Relaxed crystal structures

Ba3Al2O6 (P21/c), no spin, relaxed in r2SCAN:
{"group": "P2_1/c", "cell": {"a": 10.758, "b": 6.021, "c": 5.678, "beta": 103.11}, "sites": [["Ba", "2a", 0, 0, 0], ["Ba", "4e", 0.3612, 0.0595, 0.1871], ["Al", "4e", 0.2248, 0.9219, 0.6436], ["O", "4e", 0.1918, 0.7839, 0.3562], ["O", "4e", 0.1526, 0.16, 0.7099], ["O", "4e", 0.3913, 0.9765, 0.7022]]}

Al4SiO8 (P-1), relaxed in r2SCAN:
{"group": "P-1", "cell": {"a": 6.027, "b": 5.747, "c": 9.112, "alpha": 90.07, "beta": 123.39, "gamma": 76.19}, "sites": [["Al", "1a", 0, 0, 0], ["Al", "1c", 0, 0.5, 0], ["Al", "2i", 0.4869, 0.8825, 0.6412], ["Al", "2i", 0.4826, 0.3744, 0.6449], ["Si", "2i", 0.9328, 0.7665, 0.2844], ["Al", "2i", 0.9302, 0.2672, 0.2783], ["O", "2i", 0.8041, 0.5621, 0.3124], ["O", "2i", 0.805, 0.0352, 0.313], ["O", "2i", 0.3374, 0.9166, 0.2177], ["O", "2i", 0.3531, 0.4112, 0.2229], ["O", "2i", 0.7095, 0.8193, 0.54], ["O", "2i", 0.73, 0.3196, 0.5488], ["O", "2i", 0.8859, 0.7765, 0.0939], ["O", "2i", 0.8894, 0.2797, 0.078]]}
